Relaxed crystal structures

YAgSn2 (P4/mmm), relaxed in r2SCAN:
{"group": "P4/mmm", "cell": {"a": 4.629, "c": 4.383}, "sites": [["Y", "1a", 0, 0, 0], ["Ag", "1c", 0.5, 0.5, 0], ["Sn", "2e", 0, 0.5, 0.5]]}

YAg2SnTe4 (R-3m), relaxed in r2SCAN:
{"group": "R-3m", "cell": {"a": 4.338, "c": 42.08}, "sites": [["Y", "3a", 0, 0, 0], ["Sn", "3b", 0, 0, 0.5], ["Ag", "6c", 0, 0, 0.2474], ["Te", "6c", 0, 0, 0.1242], ["Te", "6c", 0, 0, 0.3761]]}

LaAgPb2 (P4/mmm), relaxed in r2SCAN:
{"group": "P4/mmm", "cell": {"a": 4.864, "c": 4.664}, "sites": [["La", "1a", 0, 0, 0], ["Ag", "1c", 0.5, 0.5, 0], ["Pb", "2e", 0, 0.5, 0.5]]}

YAg4Sn3Te8 (R-3m), relaxed in r2SCAN:
{"group": "R-3m", "cell": {"a": 8.58, "c": 21.28}, "sites": [["Y", "3a", 0, 0, 0], ["Sn", "9d", 0.5, 0, 0.5], ["Ag", "3b", 0, 0, 0.5], ["Ag", "9e", 0.5, 0, 0], ["Te", "6c", 0, 0, 0.2535], ["Te", "18h", 0.1702, 0.8298, 0.0828]]}

YAg4SnSb2Te8 (C2/m), relaxed in r2SCAN:
{"group": "I2/m", "cell": {"a": 8.677, "b": 8.639, "c": 12.176, "beta": 89.68}, "sites": [["Y", "2a", 0, 0, 0], ["Sn", "2d", 0.5, 0, 0], ["Sb", "4e", 0.25, 0.25, 0.25], ["Ag", "2b", 0, 0.5, 0], ["Ag", "2c", 0.5, 0.5, 0], ["Ag", "4f", 0.25, 0.25, 0.75], ["Te", "4i", -0.0029, 0, 0.2534], ["Te", "4i", 0.5078, 0, 0.2555], ["Te", "8j", 0.2499, 0.2546, -0.0026]]}

Ag4ScSn3Te8 (R-3m), relaxed in r2SCAN:
{"group": "R-3m", "cell": {"a": 8.543, "c": 20.986}, "sites": [["Sc", "3a", 0, 0, 0], ["Sn", "9d", 0.5, 0, 0.5], ["Ag", "3b", 0, 0, 0.5], ["Ag", "9e", 0.5, 0, 0], ["Te", "6c", 0, 0, 0.2543], ["Te", "18h", 0.1657, 0.8343, 0.0805]]}

Ag4TiSn3Te8 (R-3m), relaxed in r2SCAN:
{"group": "R-3m", "cell": {"a": 8.526, "c": 20.814}, "sites": [["Ti", "3a", 0, 0, 0], ["Sn", "9d", 0.5, 0, 0.5], ["Ag", "3b", 0, 0, 0.5], ["Ag", "9e", 0.5, 0, 0], ["Te", "6c", 0, 0, 0.2563], ["Te", "18h", 0.1611, 0.8389, 0.079]]}

Ag4TiGe3Te8 (R-3m), relaxed in r2SCAN:
{"group": "R-3m", "cell": {"a": 8.327, "c": 20.272}, "sites": [["Ti", "3a", 0, 0, 0], ["Ge", "9d", 0.5, 0, 0.5], ["Ag", "3b", 0, 0, 0.5], ["Ag", "9e", 0.5, 0, 0], ["Te", "6c", 0, 0, 0.2513], ["Te", "18h", 0.1581, 0.8419, 0.0825]]}

Ag4CrSn3Te8 (R-3m), relaxed in r2SCAN:
{"group": "R-3m", "cell": {"a": 8.502, "c": 20.651}, "sites": [["Cr", "3a", 0, 0, 0], ["Sn", "9d", 0.5, 0, 0.5], ["Ag", "3b", 0, 0, 0.5], ["Ag", "9e", 0.5, 0, 0], ["Te", "6c", 0, 0, 0.2545], ["Te", "18h", 0.1621, 0.8379, 0.0782]]}

Ag4ScSn3Te8 (R-3m), relaxed in r2SCAN:
{"group": "R-3m", "cell": {"a": 4.27, "c": 83.688}, "sites": [["Sc", "3a", 0, 0, 0], ["Sn", "3b", 0, 0, 0.5], ["Sn", "6c", 0, 0, 0.2501], ["Ag", "6c", 0, 0, 0.125], ["Ag", "6c", 0, 0, 0.3753], ["Te", "6c", 0, 0, 0.0614], ["Te", "6c", 0, 0, 0.1885], ["Te", "6c", 0, 0, 0.3136], ["Te", "6c", 0, 0, 0.4382]]}

Ag4ScSn3Te8 (R-3m), relaxed in r2SCAN:
{"group": "R-3m", "cell": {"a": 4.282, "c": 87.397}, "sites": [["Sc", "3a", 0, 0, 0], ["Sn", "3b", 0, 0, 0.5], ["Sn", "6c", 0, 0, 0.087], ["Ag", "6c", 0, 0, 0.3825], ["Ag", "6c", 0, 0, 0.2065], ["Te", "6c", 0, 0, 0.3516], ["Te", "6c", 0, 0, 0.2675], ["Te", "6c", 0, 0, 0.441], ["Te", "6c", 0, 0, 0.1458]]}
